Relaxed structures from a DFT study of gaseous GaH3(SMe2); name: (dimethyl sulfide)trihydridogallium

They can include metastable forms and fragments. An ion may have rearranged or come apart. Learned potentials proposed many of the starting structures.

The neutral form of GaH3(SMe2) (2 C, 1 Ga, 9 H and 1 S atoms, singlet), relaxed in ωB97X-D3(BJ):
13
pbc="F F F"
Ga 0.507 0.41 -1.916
H 0.39 -0.903 -2.781
H -0.247 1.713 -2.386
H 1.814 0.596 -1.038
C -0.608 1.125 1.089
S -0.956 -0.228 -0.036
C 0.039 -1.531 0.693
H -1.013 0.902 2.086
H -1.105 2.017 0.682
H 0.475 1.305 1.137
H 1.088 -1.208 0.762
H -0.029 -2.4 0.025
H -0.353 -1.798 1.684

The cation of GaH3(SMe2) (2 C, 1 Ga, 9 H and 1 S atoms, charge +1, doublet), relaxed in ωB97X-D3(BJ):
13
pbc="F F F"
Ga 1.876 -0.788 1.761
H 0.949 -0.412 2.945
H 3.286 -1.376 1.524
H 1.06 -0.444 0.218
C -1.33 -0.948 -0.693
S 0.142 -0.079 -1.224
C -0.225 1.603 -0.739
H -1.162 -2.02 -0.865
H -2.17 -0.61 -1.316
H -1.54 -0.751 0.367
H 0.668 2.208 -0.942
H -1.057 1.964 -1.361
H -0.497 1.653 0.324

The anion of GaH3(SMe2) (2 C, 1 Ga, 9 H and 1 S atoms, charge -1, doublet), relaxed in ωB97X-D3(BJ):
13
pbc="F F F"
Ga 0.195 -1.918 -1.788
H 0.262 -3.49 -2.146
H 1.417 -1.428 -0.848
H -1.238 -1.483 -1.167
C 0.072 1.756 -0.417
S -0.453 1.856 1.302
C -0.23 0.132 1.768
H 1.125 1.45 -0.491
H -0.05 2.757 -0.858
H -0.538 1.03 -0.972
H -0.792 -0.527 1.092
H -0.601 0.018 2.798
H 0.831 -0.153 1.727

The neutral form of GaH2(SMe2) (2 C, 1 Ga, 8 H and 1 S atoms, doublet), relaxed in ωB97X-D3(BJ):
12
pbc="F F F"
Ga 0.737 1.707 -1.295
H -0.773 1.991 -0.861
H 1.023 1.07 -2.721
C -0.51 -1.274 -0.545
S 0.934 -0.373 0.036
C 0.318 0.215 1.618
H -1.372 -0.606 -0.573
H -0.287 -1.618 -1.555
H -0.701 -2.131 0.101
H 1.098 0.835 2.058
H -0.579 0.816 1.463
H 0.111 -0.632 2.273

The cation of GaH2(SMe2) (2 C, 1 Ga, 8 H and 1 S atoms, charge +1, singlet), relaxed in ωB97X-D3(BJ):
12
pbc="F F F"
Ga 0.542 1.59 -1.379
H 0.722 2.866 -0.543
H 0.279 1.091 -2.807
C -0.419 -1.469 -0.58
S 0.78 -0.267 0.03
C 0.088 0.258 1.61
H -1.424 -1.05 -0.591
H -0.11 -1.75 -1.586
H -0.374 -2.342 0.07
H 0.714 1.068 1.983
H -0.942 0.592 1.498
H 0.144 -0.588 2.295

The anion of GaH2(SMe2) (2 C, 1 Ga, 8 H and 1 S atoms, charge -1, singlet), relaxed in ωB97X-D3(BJ):
12
pbc="F F F"
Ga -1.169 1.908 -1.611
H -1.858 1.557 -0.089
H 0.373 2.232 -0.944
C 0.016 -1.159 -0.936
S 0.859 -1.651 0.581
C 0.595 -0.148 1.539
H 0.514 -0.297 -1.382
H 0.058 -2 -1.629
H -1.026 -0.908 -0.732
H 1.177 -0.238 2.459
H 0.921 0.724 0.969
H -0.461 -0.021 1.776
